Relaxed point defects in Ac3AlTe6 (P21212)

Each is one defect in a periodic cell, named by the atoms that it adds and removes. Nearby atoms may have rearranged, and its site needn't be the most stable one. Unless it was free, the lattice is the bulk crystal's, which may come from another functional.

Al in place of one Te atom (Ac24Al9Te47, charge +5), loosely relaxed in r2SCAN:
80
Lattice="0 0 9.4851 15.5988 0 0 0 19.3394 0" pbc="T T T"
Al 7.799 9.646 0.106
Al 0.008 8.981 0.779
Te 10.422 4.139 1.145
Te 13.946 1.523 1.218
Ac 0.569 4.002 1.173
Te 6.091 4.68 1.166
Ac 12.528 6.805 1.179
Ac 3.997 7.491 1.184
Te 9.371 7.828 1.19
Te 6.191 11.424 1.189
Ac 11.757 11.809 1.215
Ac 3.02 12.458 1.189
Te 9.542 14.618 1.185
Te 5.175 15.15 1.16
Ac 15.057 15.231 1.209
Te 1.656 17.746 1.234
Te 5.237 0.261 1.277
Te 10.361 19.052 1.28
Te 15.298 11.606 1.411
Al 7.797 19.326 2.063
Te 2.672 5.431 3.448
Te 13.816 4.894 3.506
Te 12.917 9.327 3.488
Te 2.656 9.888 3.48
Te 9.4 11.287 3.537
Te 1.575 1.813 3.602
Ac 11.659 2.052 3.603
Ac 4.774 2.74 3.593
Ac 8.376 5.475 3.591
Te 6.204 8.02 3.582
Ac 7.221 13.821 3.586
Te 12.882 13.93 3.576
Te 1.86 14.435 3.579
Ac 10.816 16.588 3.612
Ac 3.954 17.252 3.629
Te 14.045 17.507 3.594
Al 15.538 10.056 3.654
Te 8.117 1.951 3.798
Te 7.481 17.362 3.798
Al 0.006 19.328 4.69
Al 7.82 9.656 4.822
Te 0.301 7.662 5.541
Te 15.269 11.678 5.731
Al 7.801 19.327 5.725
Te 5.009 0.316 5.874
Ac 0.596 4.11 5.928
Ac 12.613 6.857 5.906
Ac 3.816 7.498 5.885
Te 9.431 7.84 5.869
Te 6.201 11.457 5.889
Ac 11.7 11.817 5.908
Ac 3.03 12.431 5.907
Ac 15.025 15.255 5.946
Te 10.6 19.007 5.885
Te 14.014 1.619 5.968
Te 10.478 4.182 6.035
Te 6.01 4.72 5.996
Te 9.547 14.596 6.013
Te 1.605 17.732 5.993
Te 5.157 15.115 6.061
Al 15.597 9.578 7.233
Te 8.041 1.386 8.099
Te 7.558 17.92 8.083
Te 6.16 8.134 8.224
Te 1.597 1.765 8.335
Ac 11.648 1.975 8.305
Ac 4.793 2.677 8.318
Te 13.885 4.945 8.328
Te 2.654 5.459 8.347
Ac 8.362 5.631 8.305
Te 9.487 11.161 8.307
Ac 7.248 13.658 8.341
Te 12.922 13.887 8.311
Te 1.781 14.378 8.286
Ac 10.803 16.628 8.331
Ac 3.974 17.321 8.325
Te 13.188 9.321 8.386
Te 2.392 9.801 8.403
Te 14.013 17.509 8.377
Al 0.014 19.307 9.437

Al in place of one Te atom (Ac24Al9Te47, charge +2, atomic moments summing to 0.3 μB), loosely relaxed in r2SCAN:
80
Lattice="0 0 9.4851 15.5988 0 0 0 19.3394 0" pbc="T T T"
Al 7.818 9.662 0.081
Ac 12.629 6.909 1.116
Te 9.397 7.801 1.115
Te 6.197 11.477 1.12
Te 15.267 11.778 1.141
Te 13.913 1.528 1.18
Ac 0.567 3.951 1.243
Te 10.543 4.239 1.177
Te 6.009 4.767 1.209
Ac 3.942 7.565 1.183
Ac 11.783 11.816 1.162
Ac 2.979 12.451 1.164
Te 9.582 14.578 1.224
Te 5.113 15.101 1.229
Ac 15.034 15.227 1.206
Te 1.656 17.744 1.206
Te 5.246 0.257 1.313
Te 10.329 19.08 1.297
Al 7.788 0.011 2.144
Te 13.083 9.359 3.445
Al 15.487 10.527 3.418
Te 13.888 4.951 3.494
Te 2.639 5.468 3.477
Te 6.178 8.09 3.542
Te 2.487 9.852 3.468
Te 9.428 11.239 3.497
Te 1.617 1.742 3.609
Ac 11.627 2.096 3.588
Ac 4.812 2.755 3.625
Ac 8.37 5.505 3.553
Ac 7.235 13.814 3.57
Te 12.879 13.951 3.571
Te 1.811 14.46 3.565
Ac 10.77 16.607 3.627
Ac 3.969 17.268 3.627
Te 14.012 17.536 3.61
Te 8.114 2.006 3.854
Te 7.479 17.37 3.876
Al 15.59 19.319 4.732
Al 7.824 9.676 4.821
Ac 12.612 6.939 5.841
Te 15.258 11.728 5.778
Ac 0.585 4.049 5.885
Ac 3.856 7.577 5.879
Te 9.394 7.838 5.872
Te 6.219 11.474 5.888
Ac 11.706 11.781 5.892
Ac 3.02 12.413 5.87
Te 5.067 15.046 5.94
Ac 15.012 15.265 5.936
Te 5.083 0.289 5.992
Te 13.965 1.606 5.974
Te 10.602 4.276 5.95
Te 5.911 4.817 5.963
Te 0.345 7.609 6.045
Te 9.614 14.526 5.951
Te 1.617 17.739 6.008
Te 10.502 19.042 5.992
Al 7.783 19.289 6.393
Al 15.581 9.75 7.576
Te 8.116 1.97 8.228
Te 1.635 1.773 8.34
Ac 11.517 2 8.319
Te 13.916 4.917 8.272
Ac 8.365 5.466 8.262
Te 6.189 8.076 8.253
Te 13.022 9.431 8.256
Te 2.555 9.927 8.29
Te 9.438 11.26 8.294
Ac 7.236 13.845 8.281
Te 12.884 13.942 8.267
Te 1.802 14.418 8.25
Ac 10.714 16.618 8.349
Ac 4.035 17.245 8.334
Te 7.475 17.329 8.261
Ac 4.897 2.662 8.366
Te 2.663 5.455 8.358
Te 13.986 17.518 8.37
Al 0.257 6.966 8.783
Al 0.014 19.313 9.41

Ac in place of one Te atom (Ac25Al8Te47, charge +1), loosely relaxed in r2SCAN:
80
Lattice="0 0 9.4851 15.5988 0 0 0 19.3394 0" pbc="T T T"
Al 7.811 9.678 0.005
Te 15.267 11.663 0.987
Te 9.248 7.764 1.133
Te 6.198 11.44 1.127
Ac 11.819 11.777 1.139
Ac 2.942 12.382 1.106
Ac 15.052 15.192 1.128
Te 13.941 1.572 1.169
Ac 0.577 4.038 1.244
Te 10.482 4.18 1.207
Te 6.072 4.749 1.208
Ac 4.252 7.717 1.181
Te 9.563 14.56 1.207
Te 5.098 15.066 1.215
Te 1.653 17.767 1.185
Te 5.257 0.258 1.288
Ac 12.399 6.952 1.273
Te 10.319 19.071 1.288
Al 7.787 0.003 2.152
Al 0.016 8.42 2.99
Te 2.753 5.457 3.392
Te 2.548 9.82 3.37
Te 13.802 4.882 3.518
Te 12.961 9.356 3.529
Te 9.454 11.253 3.502
Ac 7.237 13.799 3.544
Te 12.907 13.957 3.497
Te 1.78 14.455 3.492
Te 1.584 1.815 3.639
Ac 11.651 2.041 3.602
Ac 4.822 2.731 3.604
Ac 8.38 5.453 3.588
Te 6.284 8.062 3.649
Ac 10.774 16.576 3.602
Ac 3.958 17.226 3.597
Te 13.999 17.575 3.596
Te 8.118 1.972 3.88
Te 7.475 17.368 3.871
Al 15.576 0.01 4.743
Al 7.898 9.703 4.888
Te 0.337 7.583 5.651
Ac 3.813 7.613 5.845
Te 15.218 11.863 5.76
Ac 2.92 12.36 5.809
Ac 0.612 4.177 5.89
Ac 12.637 6.97 5.889
Te 9.422 7.781 5.865
Te 6.222 11.493 5.855
Ac 11.788 11.808 5.885
Te 9.613 14.519 5.927
Te 5.034 15.008 5.895
Ac 15.015 15.256 5.926
Te 5.069 0.291 5.991
Te 13.99 1.664 6.014
Te 10.625 4.261 5.963
Te 5.9 4.801 5.954
Te 1.62 17.763 5.986
Te 10.507 19.029 5.983
Al 7.777 19.284 6.343
Al 15.433 10.681 8.015
Te 6.3 8.047 8.104
Te 8.108 1.957 8.202
Te 2.846 9.962 8.248
Te 1.849 14.479 8.227
Te 7.45 17.321 8.206
Ac 11.526 2.001 8.329
Ac 8.389 5.425 8.255
Te 9.426 11.294 8.258
Ac 7.21 13.835 8.26
Te 12.825 14.009 8.273
Ac 10.684 16.615 8.346
Ac 4.028 17.205 8.316
Te 1.616 1.855 8.356
Ac 4.898 2.698 8.362
Te 13.938 5.101 8.417
Te 2.714 5.551 8.422
Te 12.788 9.283 8.368
Te 13.977 17.543 8.361
Ac 0.295 7.89 8.962
Al 0.012 -0.002 9.393

Ac in place of one Te atom (Ac25Al8Te47, charge +3), loosely relaxed in r2SCAN:
80
Lattice="0 0 9.4851 15.5988 0 0 0 19.3394 0" pbc="T T T"
Al 0.016 0 0.027
Al 7.821 9.745 0.036
Te 15.342 11.888 0.805
Ac 0.63 4.08 1.034
Te 0.354 7.808 1.014
Ac 3.078 12.447 0.977
Ac 14.91 15.28 1.035
Ac 12.565 7.018 1.067
Ac 3.964 7.731 1.105
Te 9.345 7.838 1.054
Te 6.266 11.622 1.071
Ac 11.67 11.815 1.135
Te 5.312 0.39 1.231
Te 13.972 1.627 1.22
Te 10.579 4.267 1.223
Te 6.031 4.855 1.226
Te 9.522 14.644 1.214
Te 4.943 15.216 1.287
Te 1.641 17.714 1.291
Te 10.344 19.12 1.267
Al 7.827 0.081 2.128
Te 13.985 5.014 3.523
Te 2.715 5.545 3.516
Ac 8.431 5.564 3.542
Al 0.336 6.838 3.497
Te 6.268 8.111 3.499
Te 12.423 9.295 3.481
Ac 15.546 10.12 3.5
Te 3.165 10.258 3.493
Te 9.327 11.395 3.486
Ac 7.158 13.918 3.54
Te 12.982 13.906 3.523
Te 1.647 1.867 3.581
Ac 11.58 2.011 3.579
Ac 4.884 2.812 3.588
Ac 10.775 16.598 3.59
Te 13.996 17.53 3.567
Ac 4.116 17.571 3.566
Te 8.13 2.036 3.869
Te 7.518 17.462 3.86
Al 0.019 0.02 4.607
Al 7.826 9.738 4.822
Te 4.902 15.162 5.793
Te 1.613 17.636 5.773
Te 14.017 1.632 5.898
Te 10.655 4.339 5.859
Te 5.968 4.901 5.895
Ac 12.606 7.069 5.911
Ac 3.938 7.747 5.901
Te 9.358 7.869 5.897
Te 6.269 11.587 5.903
Ac 11.66 11.8 5.894
Te 9.58 14.592 5.914
Te 5.085 0.419 5.988
Ac 0.637 4.107 6.021
Te 0.351 7.892 6.034
Ac 3.076 12.414 6.019
Ac 14.867 15.301 6.049
Te 10.525 19.084 5.97
Te 15.327 11.903 6.171
Al 7.808 0.068 6.331
Te 8.174 2.045 8.195
Ac 8.404 5.501 8.235
Te 6.253 8.101 8.228
Al 15.562 9.949 8.177
Te 9.354 11.411 8.244
Ac 7.177 13.974 8.236
Te 1.808 14.631 8.246
Te 7.384 17.42 8.185
Te 1.687 1.706 8.344
Ac 11.619 2.131 8.287
Ac 4.945 2.822 8.33
Te 13.843 4.925 8.251
Te 2.779 5.465 8.269
Te 12.729 9.455 8.257
Te 2.859 10.075 8.261
Te 12.71 14.064 8.281
Ac 10.61 16.715 8.34
Ac 3.951 17.371 8.291
Te 13.948 17.642 8.35

Ac in place of one Te atom (Ac25Al8Te47, charge +5), relaxed in r2SCAN:
80
Lattice="0 0 9.4851 15.5988 0 0 0 19.3394 0" pbc="T T T"
Al 0.01 0.012 0.04
Al 7.837 9.722 0.034
Ac 0.657 4.006 1.016
Te 9.408 7.849 1.027
Te 6.236 11.581 1.03
Te 15.271 12.089 0.97
Ac 3.109 12.47 0.957
Ac 14.833 15.45 1.018
Ac 12.618 6.978 1.087
Ac 3.972 7.65 1.121
Ac 11.619 11.869 1.149
Te 5.32 0.364 1.209
Te 13.966 1.635 1.221
Te 10.61 4.267 1.236
Te 6.048 4.851 1.232
Te 0.404 7.674 1.194
Te 9.491 14.629 1.227
Te 4.936 15.208 1.278
Te 1.64 17.72 1.285
Te 10.33 19.108 1.252
Al 7.824 0.069 2.128
Te 13.959 4.938 3.528
Te 2.789 5.432 3.493
Ac 8.454 5.56 3.541
Al 0.403 6.567 3.516
Te 6.277 8.119 3.481
Te 12.415 9.308 3.491
Ac 15.509 10.086 3.497
Te 3.148 10.336 3.486
Te 9.291 11.368 3.483
Ac 7.129 13.91 3.545
Te 12.973 13.946 3.509
Te 13.941 17.618 3.55
Te 1.673 1.824 3.562
Ac 11.581 1.963 3.584
Ac 4.936 2.753 3.586
Ac 10.735 16.618 3.588
Ac 4.111 17.582 3.569
Te 8.152 2.027 3.878
Te 7.498 17.444 3.862
Al 0.023 0.03 4.613
Al 7.825 9.716 4.852
Te 0.422 7.689 5.834
Te 4.902 15.156 5.807
Te 1.608 17.63 5.769
Te 14.009 1.614 5.909
Te 10.662 4.325 5.853
Te 6.005 4.882 5.887
Ac 12.623 7.022 5.912
Ac 3.984 7.656 5.873
Te 9.402 7.886 5.919
Te 6.231 11.541 5.945
Ac 11.635 11.858 5.874
Te 9.555 14.589 5.902
Te 5.093 0.406 6.002
Ac 0.67 3.993 6.034
Te 15.266 12.087 6.033
Ac 3.092 12.431 6.026
Te 10.518 19.065 5.982
Ac 14.785 15.443 6.057
Al 7.809 0.06 6.344
Te 8.188 2.05 8.189
Te 13.88 4.931 8.25
Ac 8.413 5.495 8.239
Te 6.207 8.129 8.236
Te 13.118 9.53 8.25
Al 15.534 10.672 8.248
Te 9.394 11.36 8.238
Ac 7.197 13.964 8.238
Te 1.765 14.612 8.248
Te 7.363 17.391 8.178
Te 1.721 1.642 8.334
Ac 11.623 2.119 8.288
Ac 4.972 2.808 8.33
Te 2.787 5.443 8.256
Te 2.536 9.964 8.252
Te 12.689 14.088 8.284
Ac 10.564 16.712 8.341
Ac 3.939 17.374 8.286
Te 13.873 17.751 8.331

Ac in place of one Te atom (Ac25Al8Te47, charge -1), loosely relaxed in r2SCAN:
80
Lattice="0 0 9.4851 15.5988 0 0 0 19.3394 0" pbc="T T T"
Al 7.794 9.704 0.043
Te 15.323 11.692 0.5
Ac 3.057 12.413 1.042
Ac 12.602 6.933 1.149
Te 0.338 7.578 1.106
Ac 3.838 7.6 1.146
Te 9.37 7.847 1.097
Te 6.289 11.607 1.093
Ac 11.736 11.76 1.099
Ac 15.021 15.199 1.052
Te 5.297 0.346 1.244
Te 13.962 1.569 1.188
Ac 0.576 4.112 1.158
Te 10.509 4.254 1.191
Te 6.042 4.81 1.199
Te 9.564 14.628 1.2
Te 5.031 15.179 1.261
Te 1.663 17.707 1.251
Te 10.355 19.136 1.269
Al 7.83 0.084 2.123
Al 0.124 8.842 3.445
Te 13.827 4.868 3.523
Te 2.711 5.408 3.523
Ac 8.386 5.577 3.533
Te 6.2 8.121 3.494
Te 12.837 9.4 3.492
Te 2.841 10.059 3.506
Te 9.434 11.323 3.523
Ac 15.451 11.875 3.508
Ac 7.242 13.872 3.537
Te 12.851 13.917 3.505
Te 1.619 1.798 3.587
Ac 11.65 2.115 3.584
Ac 4.839 2.811 3.594
Ac 10.79 16.639 3.589
Ac 4.085 17.451 3.561
Te 14.038 17.468 3.573
Te 8.133 2.04 3.856
Te 7.525 17.454 3.852
Al 0.012 19.314 4.641
Al 7.81 9.72 4.788
Ac 12.62 6.977 5.843
Te 4.974 15.125 5.803
Te 1.646 17.652 5.833
Te 14.014 1.579 5.942
Ac 0.587 4.133 5.914
Te 10.573 4.321 5.89
Te 5.99 4.87 5.918
Ac 3.845 7.629 5.867
Te 0.341 7.652 5.878
Te 9.365 7.864 5.861
Te 6.265 11.557 5.894
Ac 11.739 11.747 5.934
Te 9.623 14.571 5.909
Te 5.089 0.376 5.979
Ac 3.055 12.403 5.97
Ac 14.997 15.214 6.012
Te 10.533 19.107 5.968
Al 7.816 0.058 6.334
Te 15.293 11.732 6.534
Te 8.145 2.037 8.194
Ac 8.388 5.528 8.243
Al 15.589 9.57 8.175
Te 9.4 11.331 8.25
Ac 7.234 13.929 8.236
Te 7.44 17.396 8.176
Ac 11.598 2.137 8.29
Ac 4.904 2.792 8.326
Te 13.81 4.883 8.256
Te 2.728 5.4 8.259
Te 6.195 8.08 8.259
Te 12.797 9.307 8.256
Te 2.764 9.912 8.265
Te 12.736 14.06 8.272
Te 1.888 14.591 8.25
Ac 10.691 16.697 8.332
Ac 4.007 17.31 8.294
Te 14.023 17.555 8.336
Te 1.66 1.76 8.357
Al 0.038 19.325 9.457

Ac in place of one Te atom (Ac25Al8Te47, charge +2, atomic moments summing to 0.4 μB), loosely relaxed in r2SCAN:
80
Lattice="0 0 9.4851 15.5988 0 0 0 19.3394 0" pbc="T T T"
Al 7.807 9.674 0
Te 9.262 7.771 1.123
Te 6.188 11.42 1.128
Te 15.274 11.651 1.056
Ac 11.781 11.792 1.147
Ac 2.973 12.411 1.116
Ac 15.043 15.218 1.128
Te 13.932 1.557 1.166
Te 10.479 4.172 1.21
Te 6.073 4.743 1.216
Ac 4.269 7.701 1.207
Te 9.561 14.553 1.206
Te 5.106 15.073 1.219
Te 1.651 17.768 1.176
Te 5.257 0.249 1.289
Ac 0.581 3.981 1.277
Ac 12.39 6.92 1.29
Te 10.315 19.063 1.289
Al 7.785 19.334 2.158
Al 0.02 8.435 2.94
Te 2.752 5.444 3.396
Te 2.556 9.821 3.357
Te 13.809 4.876 3.516
Te 12.97 9.351 3.51
Te 9.444 11.247 3.498
Ac 7.237 13.804 3.546
Te 12.906 13.951 3.492
Te 1.773 14.461 3.483
Ac 11.646 2.025 3.606
Ac 4.828 2.716 3.61
Ac 8.38 5.437 3.598
Ac 10.768 16.577 3.601
Ac 3.952 17.237 3.598
Te 13.99 17.58 3.6
Te 1.589 1.793 3.657
Te 6.305 8.061 3.654
Te 8.119 1.966 3.886
Te 7.469 17.361 3.874
Al 15.566 0.003 4.763
Al 7.904 9.703 4.906
Te 0.345 7.582 5.601
Te 15.221 11.837 5.741
Ac 3.826 7.611 5.821
Ac 2.941 12.387 5.784
Ac 0.618 4.164 5.895
Ac 12.636 6.964 5.873
Te 9.435 7.785 5.877
Te 6.22 11.491 5.859
Ac 11.766 11.812 5.873
Te 9.612 14.517 5.927
Te 5.038 15.019 5.894
Ac 15.008 15.259 5.923
Te 5.068 0.284 5.996
Te 13.986 1.671 6.025
Te 10.632 4.256 5.973
Te 5.885 4.797 5.965
Te 1.616 17.755 5.995
Te 10.505 19.018 5.982
Al 7.776 19.279 6.343
Te 6.277 8.058 8.105
Al 15.438 10.877 8.076
Te 8.106 1.957 8.199
Te 2.77 10.002 8.211
Te 9.423 11.283 8.249
Te 1.834 14.449 8.229
Te 7.451 17.317 8.207
Ac 11.512 1.974 8.331
Ac 8.38 5.423 8.256
Te 12.884 9.323 8.336
Ac 7.209 13.835 8.26
Te 12.836 13.984 8.273
Ac 10.683 16.607 8.345
Ac 4.03 17.203 8.317
Te 1.617 1.857 8.351
Ac 4.904 2.682 8.37
Te 13.963 5.131 8.435
Te 13.97 17.542 8.352
Te 2.695 5.581 8.452
Ac 0.309 7.907 8.868
Al 0.01 19.334 9.383

Ac in place of one Te atom (Ac25Al8Te47, charge +4, atomic moments summing to 0.2 μB), relaxed in r2SCAN:
80
Lattice="0 0 9.4851 15.5988 0 0 0 19.3394 0" pbc="T T T"
Al 0.013 0.009 0.022
Al 7.818 9.733 0.054
Te 15.257 12.04 0.93
Ac 0.646 4.029 1.015
Te 9.395 7.847 1.034
Te 6.221 11.594 1.05
Ac 3.07 12.526 1.043
Ac 12.606 6.983 1.087
Ac 3.946 7.695 1.119
Ac 11.632 11.876 1.14
Ac 14.905 15.398 1.054
Te 5.313 0.36 1.222
Te 13.968 1.631 1.214
Te 10.601 4.264 1.233
Te 6.038 4.852 1.232
Te 0.382 7.683 1.184
Te 9.505 14.636 1.221
Te 4.99 15.222 1.255
Te 1.652 17.743 1.282
Te 10.337 19.111 1.253
Al 7.825 0.066 2.122
Te 13.955 4.944 3.526
Te 2.775 5.445 3.493
Ac 8.45 5.55 3.541
Al 0.392 6.595 3.513
Te 6.288 8.094 3.477
Te 12.433 9.314 3.489
Ac 15.53 10.135 3.495
Te 3.156 10.196 3.483
Te 9.312 11.365 3.486
Ac 7.149 13.909 3.544
Te 12.963 13.937 3.51
Te 1.654 1.847 3.566
Ac 11.585 1.966 3.582
Ac 4.922 2.756 3.589
Ac 10.755 16.612 3.589
Ac 4.105 17.527 3.569
Te 13.963 17.603 3.553
Te 8.148 2.024 3.873
Te 7.508 17.446 3.862
Al 0.024 0.033 4.617
Al 7.808 9.723 4.836
Te 0.399 7.699 5.836
Te 4.944 15.173 5.829
Te 1.622 17.669 5.796
Te 14.008 1.618 5.912
Te 10.653 4.322 5.855
Te 5.989 4.887 5.891
Ac 12.612 7.027 5.909
Ac 3.96 7.707 5.871
Te 9.393 7.889 5.909
Te 6.21 11.552 5.916
Ac 11.646 11.858 5.886
Ac 3.047 12.494 5.927
Te 9.567 14.593 5.91
Te 5.094 0.398 5.994
Ac 0.664 4.02 6.037
Ac 14.856 15.398 6.027
Te 10.525 19.068 5.983
Te 15.241 12.04 6.07
Al 7.811 0.05 6.343
Te 8.183 2.049 8.188
Te 13.859 4.923 8.248
Ac 8.402 5.504 8.237
Te 6.205 8.136 8.24
Te 2.524 10.01 8.247
Al 15.505 10.594 8.246
Te 9.383 11.358 8.245
Ac 7.186 13.95 8.238
Te 1.788 14.617 8.245
Te 7.391 17.403 8.192
Te 1.709 1.672 8.334
Ac 11.62 2.12 8.29
Ac 4.963 2.807 8.33
Te 2.784 5.449 8.257
Te 13.06 9.482 8.252
Te 12.717 14.097 8.281
Ac 10.599 16.706 8.341
Ac 3.96 17.366 8.295
Te 13.921 17.698 8.337
